Relaxed crystal structures

Cu5RuO4 (P4/mmm), relaxed in r2SCAN:
{"group": "P4/mmm", "cell": {"a": 3.772, "c": 8.39}, "sites": [["Cu", "1a", 0, 0, 0], ["Cu", "4i", 0, 0.5, 0.1831], ["Ru", "1d", 0.5, 0.5, 0.5], ["O", "2e", 0, 0.5, 0.5], ["O", "2h", 0.5, 0.5, 0.2515]]}

Cu5RuO4 (P2/m), relaxed in r2SCAN:
{"group": "P2/m", "cell": {"a": 5.49, "b": 2.807, "c": 7.579, "beta": 91.31}, "sites": [["Ru", "1a", 0, 0, 0], ["Cu", "1e", 0.5, 0.5, 0], ["O", "2m", 0.3252, 0, 0.1157], ["O", "2n", 0.8887, 0.5, 0.1651], ["Cu", "2m", 0.3878, 0, 0.3656], ["Cu", "2n", 0.7944, 0.5, 0.4046]]}

Cu5RuO4 (C2/m), relaxed in r2SCAN:
{"group": "C2/m", "cell": {"a": 9.908, "b": 6.17, "c": 31.561, "beta": 90.24}, "sites": [["Cu", "2a", 0, 0, 0], ["Cu", "2b", 0, 0.5, 0], ["Cu", "2c", 0, 0, 0.5], ["Cu", "2d", 0, 0.5, 0.5], ["Cu", "4e", 0.25, 0.25, 0], ["Cu", "4f", 0.25, 0.25, 0.5], ["Cu", "4i", 0.0038, 0, 0.2391], ["Cu", "4i", 0.1654, 0, 0.9215], ["Cu", "4i", 0.1683, 0, 0.1585], ["Cu", "4i", 0.1825, 0, 0.6935], ["Cu", "4i", 0.3307, 0, 0.8435], ["Cu", "4i", 0.3345, 0, 0.0797], ["Cu", "4i", 0.3415, 0, 0.312], ["Cu", "4i", 0.4879, 0, 0.7589], ["Cu", "8j", 0.0801, 0.2481, 0.8418], ["Cu", "8j", 0.0843, 0.2497, 0.0784], ["Cu", "8j", 0.0947, 0.2892, 0.3085], ["Cu", "8j", 0.2497, 0.2601, 0.2408], ["Ru", "4i", 0.173, 0, 0.4057], ["Ru", "4i", 0.3247, 0, 0.593], ["Ru", "8j", 0.0875, 0.25, 0.5947], ["O", "4i", 0.0024, 0, 0.5597], ["O", "4i", 0.0032, 0, 0.8197], ["O", "4i", 0.0071, 0, 0.0582], ["O", "4i", 0.014, 0, 0.2962], ["O", "4i", 0.1628, 0, 0.6308], ["O", "4i", 0.3232, 0, 0.7859], ["O", "4i", 0.3275, 0, 0.0212], ["O", "4i", 0.3314, 0, 0.2545], ["O", "4i", 0.3383, 0, 0.9016], ["O", "4i", 0.3418, 0, 0.1382], ["O", "4i", 0.3416, 0, 0.3692], ["O", "4i", 0.4975, 0, 0.4408], ["O", "8j", 0.0898, 0.2571, 0.3729], ["O", "8j", 0.246, 0.2468, 0.4428]]}

Cu5RuO4 (C2/c), relaxed in r2SCAN:
{"group": "C2/c", "cell": {"a": 58.571, "b": 4.523, "c": 5.487, "beta": 91.9}, "sites": [["Cu", "4a", 0, 0, 0], ["O", "8f", 0.0261, 0.7704, 0.009], ["Cu", "8f", 0.0261, 0.5, 0.259], ["Cu", "8f", 0.0522, -0.0002, 0.0179], ["O", "8f", 0.0782, 0.2306, 0.0269], ["Cu", "8f", 0.0781, 0.5, 0.2769], ["Cu", "8f", 0.1045, 0.0063, 0.0357], ["O", "8f", 0.1302, 0.7753, 0.0435], ["Cu", "8f", 0.1317, 0.501, 0.2945], ["Cu", "8f", 0.1611, 0.8775, 0.0581], ["Cu", "8f", 0.1741, 0.3861, 0.9482], ["O", "8f", 0.191, 1.0071, 0.0525], ["Ru", "8f", 0.2062, 0.7427, 0.8056], ["O", "8f", 0.2205, 0.5325, 0.5323], ["O", "8f", 0.2362, 0.9558, 0.7817], ["Ru", "4c", 0.25, 0.25, 0]]}

Cu5RuO4 (P21/m), relaxed in r2SCAN:
{"group": "P2_1/m", "cell": {"a": 55.961, "b": 2.868, "c": 5.912, "beta": 92.64}, "sites": [["Ru", "2e", 0.0503, 0.25, 0.8634], ["Ru", "2e", 0.1508, 0.75, 0.59], ["Ru", "2e", 0.2514, 0.25, 0.3159], ["Ru", "2e", 0.3519, 0.75, 0.0357], ["Cu", "2e", 0.0503, 0.75, 0.3634], ["Cu", "2e", 0.1508, 0.25, 0.0901], ["Cu", "2e", 0.2513, 0.75, 0.8158], ["Cu", "2e", 0.3516, 0.25, 0.5372], ["O", "2e", 0.0637, 0.25, 0.5523], ["O", "2e", 0.0368, 0.25, 0.1744], ["O", "2e", 0.0729, 0.75, 0.9699], ["O", "2e", 0.0277, 0.75, 0.7569], ["O", "2e", 0.1642, 0.75, 0.279], ["O", "2e", 0.1374, 0.75, 0.901], ["O", "2e", 0.1734, 0.25, 0.6963], ["O", "2e", 0.1282, 0.25, 0.4835], ["O", "2e", 0.2646, 0.25, 1.0046], ["O", "2e", 0.2379, 0.25, 0.6268], ["O", "2e", 0.274, 0.75, 0.4221], ["O", "2e", 0.2287, 0.75, 0.2095], ["O", "2e", 0.3646, 0.75, 0.7264], ["O", "2e", 0.3385, 0.75, 0.3475], ["O", "2e", 0.3745, 0.25, 0.1381], ["O", "2e", 0.329, 0.25, 0.9331], ["Cu", "2e", 0.004, 0.25, 0.1897], ["Cu", "2e", 0.0966, 0.25, 0.5369], ["Cu", "2e", 0.1045, 0.75, 0.9164], ["Cu", "2e", 0.1971, 0.75, 0.2633], ["Cu", "2e", 0.205, 0.25, 0.6422], ["Cu", "2e", 0.2974, 0.25, 0.9878], ["Cu", "2e", 0.3056, 0.75, 0.3667], ["Cu", "2e", 0.3987, 0.75, 0.7418], ["Cu", "2e", 0.4081, 0.25, 0.0899], ["Cu", "2e", 0.4229, 0.75, 0.4098], ["Cu", "2e", 0.4339, 0.25, 0.7334], ["Cu", "2e", 0.4446, 0.75, 0.0534], ["Cu", "2e", 0.4582, 0.25, 0.3726], ["Cu", "2e", 0.4699, 0.75, 0.696], ["Cu", "2e", 0.4815, 0.25, 0.0167], ["Cu", "2e", 0.4942, 0.75, 0.3383]]}

Cu5RuO4 (Pmmm), relaxed in r2SCAN:
{"group": "Pmmm", "cell": {"a": 10.463, "b": 2.899, "c": 5.275}, "sites": [["Ru", "1a", 0, 0, 0], ["Cu", "1d", 0.5, 0, 0.5], ["O", "2k", 0.1344, 0.5, 0], ["O", "2l", 0.3771, 0.5, 0.5], ["Cu", "4x", 0.2564, 0.5, 0.2498]]}

Cu5RuO4 (P2/m), relaxed in r2SCAN:
{"group": "P2/m", "cell": {"a": 5.485, "b": 5.475, "c": 7.635, "beta": 90.8}, "sites": [["Ru", "2i", 0, 0.2261, 0], ["Cu", "1d", 0.5, 0, 0], ["Cu", "1e", 0.5, 0.5, 0], ["O", "4o", 0.3242, 0.2444, 0.1192], ["O", "2m", 0.8696, 0, 0.1761], ["O", "2n", 0.8888, 0.5, 0.152], ["Cu", "4o", 0.3877, 0.2615, 0.366], ["Cu", "2m", 0.7939, 0, 0.4143], ["Cu", "2n", 0.8148, 0.5, 0.3972]]}

Cu5RuO4 (P-1), relaxed in r2SCAN:
{"group": "P-1", "cell": {"a": 28.191, "b": 5.596, "c": 5.746, "alpha": 90.41, "beta": 87.46, "gamma": 90.73}, "sites": [["Ru", "2i", 0.1011, 0.156, 0.8232], ["Ru", "2i", 0.101, 0.6039, 0.8234], ["Ru", "2i", 0.3029, 0.4208, 0.4673], ["Ru", "2i", 0.3027, 0.8696, 0.4684], ["Cu", "2i", 0.101, 0.3779, 0.3232], ["Cu", "2i", 0.1011, 0.882, 0.3233], ["Cu", "2i", 0.3041, 0.1449, 0.9721], ["Cu", "2i", 0.3028, 0.6466, 0.9722], ["O", "2i", 0.1319, 0.1374, 0.4964], ["O", "2i", 0.1298, 0.6267, 0.4978], ["O", "2i", 0.0703, 0.1331, 0.1494], ["O", "2i", 0.0723, 0.6227, 0.1491], ["O", "2i", 0.1487, 0.3835, 0.9457], ["O", "2i", 0.0534, 0.3758, 0.701], ["O", "2i", 0.1425, 0.8833, 0.9148], ["O", "2i", 0.0596, 0.8766, 0.7313], ["O", "2i", 0.3338, 0.407, 0.1483], ["O", "2i", 0.3348, 0.892, 0.1387], ["O", "2i", 0.2744, 0.3958, 0.7968], ["O", "2i", 0.2722, 0.8893, 0.7951], ["O", "2i", 0.3479, 0.6499, 0.5993], ["O", "2i", 0.2551, 0.642, 0.3435], ["O", "2i", 0.3468, 0.1502, 0.5581], ["O", "2i", 0.262, 0.1426, 0.3752], ["Cu", "2i", 0.0044, 0.1289, 0.1874], ["Cu", "2i", 0.0078, 0.623, 0.1951], ["Cu", "2i", 0.1978, 0.141, 0.457], ["Cu", "2i", 0.1941, 0.6333, 0.4507], ["Cu", "2i", 0.2101, 0.3909, 0.8428], ["Cu", "2i", 0.2064, 0.8853, 0.8336], ["Cu", "2i", 0.4008, 0.8507, 0.9881], ["Cu", "2i", 0.4028, 0.4378, 0.1557], ["Cu", "2i", 0.4059, 0.0509, 0.3718], ["Cu", "2i", 0.4129, 0.6457, 0.5683], ["Cu", "2i", 0.4038, 0.2364, 0.7613], ["Cu", "2i", 0.47, 0.3451, 0.4509], ["Cu", "2i", 0.4691, 0.9531, 0.6652], ["Cu", "2i", 0.4674, 0.5469, 0.8629], ["Cu", "2i", 0.4665, 0.1478, 0.0544], ["Cu", "2i", 0.4676, 0.7478, 0.2491]]}

Cu5RuO4 (C2/m), relaxed in r2SCAN:
{"group": "C2/m", "cell": {"a": 113.952, "b": 2.869, "c": 5.689, "beta": 93.69}, "sites": [["Cu", "2a", 0, 0, 0], ["Cu", "2c", 0, 0, 0.5], ["Cu", "4i", 0.0123, 0.5, 0.2739], ["Cu", "4i", 0.0124, 0.5, 0.7574], ["Cu", "4i", 0.024, 0, 0.0317], ["Cu", "4i", 0.0258, 0, 0.5311], ["Cu", "4i", 0.0373, 0.5, 0.2716], ["Cu", "4i", 0.0371, 0.5, 0.8238], ["Cu", "4i", 0.0517, 0, 0.0659], ["Cu", "4i", 0.048, 0, 0.5609], ["Ru", "4i", 0.0745, 0.5, 0.7775], ["Cu", "4i", 0.0744, 0, 0.274], ["O", "4i", 0.0819, 0.5, 0.4625], ["O", "4i", 0.0664, 0.5, 0.0809], ["O", "4i", 0.0854, 0, -0.0942], ["O", "4i", 0.0641, 0, 0.6469], ["Cu", "4i", 0.098, 0.5, 0.4641], ["Ru", "4i", 0.1247, 0, 0.5558], ["Cu", "4i", 0.1247, 0.5, 0.0556], ["O", "4i", 0.132, 0, 0.2438], ["O", "4i", 0.1173, 0, 0.8675], ["O", "4i", 0.1356, 0.5, 0.6809], ["O", "4i", 0.1138, 0.5, 0.4303], ["Cu", "4i", 0.1482, 0, 0.2434], ["Cu", "4i", 0.1011, 0, 0.8679], ["Ru", "4i", 0.1748, 0.5, 0.3337], ["Cu", "4i", 0.1748, 0, 0.8337], ["O", "4i", 0.1821, 0.5, 0.0219], ["O", "4i", 0.1675, 0.5, 0.6456], ["O", "4i", 0.1857, 0, 0.4585], ["O", "4i", 0.1639, 0, 0.2085], ["Cu", "4i", 0.1983, 0.5, 0.0226], ["Cu", "4i", 0.1513, 0.5, 0.6453], ["Ru", "4i", 0.2249, 0, 0.1108], ["Cu", "4i", 0.2249, 0.5, 0.6108], ["O", "4i", 0.2323, 0, 0.799], ["O", "4i", 0.2176, 0, 0.4226], ["O", "4i", 0.2358, 0.5, 0.2356], ["O", "4i", 0.214, 0.5, -0.0138], ["Cu", "4i", 0.2484, 0, 0.7999], ["Cu", "4i", 0.2014, 0, 0.4221]]}

Cu5RuO4 (P-1), relaxed in r2SCAN:
{"group": "P-1", "cell": {"a": 57.053, "b": 2.874, "c": 5.685, "alpha": 90.12, "beta": 93.9, "gamma": 90.24}, "sites": [["Cu", "1a", 0, 0, 0], ["Cu", "1b", 0, 0, 0.5], ["Cu", "2i", 0.0247, 0.5021, 0.2733], ["Cu", "2i", 0.0249, 0.5021, 0.7601], ["Cu", "2i", 0.0483, 0.0047, 0.0339], ["Cu", "2i", 0.0512, 0.0037, 0.533], ["Cu", "2i", 0.0744, 0.5077, 0.2797], ["Cu", "2i", 0.074, 0.5066, 0.8206], ["Cu", "2i", 0.1019, 0.9848, 0.068], ["Cu", "2i", 0.0967, 0.0333, 0.5659], ["Ru", "2i", 0.1494, 0.7187, 0.7643], ["Cu", "2i", 0.1494, 0.2295, 0.261], ["O", "2i", 0.1642, 0.7247, 0.4506], ["O", "2i", 0.1343, 0.7349, 0.0701], ["O", "2i", 0.1713, 0.22, 0.8895], ["O", "2i", 0.1283, 0.2079, 0.6313], ["Cu", "2i", 0.1964, 0.7238, 0.4513], ["Ru", "2i", 0.2496, 0.2266, 0.5439], ["Cu", "2i", 0.2496, 0.7265, 0.0438], ["O", "2i", 0.2643, 0.2279, 0.2324], ["O", "2i", 0.235, 0.2251, 0.8554], ["O", "2i", 0.2714, 0.729, 0.6695], ["O", "2i", 0.2278, 0.7242, 0.4184], ["Cu", "2i", 0.2966, 0.2305, 0.2336], ["Cu", "2i", 0.2027, 0.2215, 0.8544], ["Ru", "2i", 0.3497, 0.7357, 0.3267], ["Cu", "2i", 0.3498, 0.2357, 0.8268], ["O", "2i", 0.3645, 0.7371, 0.0153], ["O", "2i", 0.3351, 0.7343, 0.6383], ["O", "2i", 0.3716, 0.2382, 0.4521], ["O", "2i", 0.328, 0.2333, 0.201], ["Cu", "2i", 0.3968, 0.7399, 0.0176], ["Cu", "2i", 0.3028, 0.7316, 0.6364], ["Ru", "2i", 0.4499, 0.2452, 0.1086], ["Cu", "2i", 0.4499, 0.7452, 0.6085], ["O", "2i", 0.4646, 0.2466, 0.7971], ["O", "2i", 0.4352, 0.2438, 0.42], ["O", "2i", 0.4717, 0.7477, 0.234], ["O", "2i", 0.4281, 0.7427, 0.9833], ["Cu", "2i", 0.4969, 0.2495, 0.7996], ["Cu", "2i", 0.4029, 0.241, 0.4178]]}

Cu5RuO4 (P-1), relaxed in r2SCAN:
{"group": "P-1", "cell": {"a": 5.508, "b": 6.315, "c": 14.406, "alpha": 88.26, "beta": 84.6, "gamma": 64.2}, "sites": [["Cu", "2i", -0.0042, 0.1581, 0.2012], ["Cu", "2i", 0.0353, 0.9885, 0.3789], ["Cu", "2i", 0.1496, 0.2072, 0.4954], ["Cu", "2i", 0.2246, 0.3058, 0.0067], ["Cu", "2i", 0.2304, 0.4949, 0.5889], ["Cu", "2i", 0.2636, 0.511, 0.4206], ["Cu", "2i", 0.2816, 0.7015, 0.9867], ["Cu", "2i", 0.3552, 0.7921, 0.5045], ["Cu", "2i", 0.4557, 0.0274, 0.6226], ["Cu", "2i", 0.4926, 0.866, 0.8043], ["Ru", "2i", 0.0282, 0.6464, 0.2005], ["Ru", "2i", 0.4724, 0.6476, 0.2014], ["O", "2i", 0.1676, 0.0363, 0.7335], ["O", "2i", 0.1835, 0.3261, 0.1359], ["O", "2i", 0.203, 0.7876, 0.1084], ["O", "2i", 0.2171, 0.4573, 0.7191], ["O", "2i", 0.2848, 0.2428, 0.8798], ["O", "2i", 0.2982, 0.5048, 0.292], ["O", "2i", 0.3183, 0.9656, 0.2664], ["O", "2i", 0.3308, 0.6727, 0.8599]]}
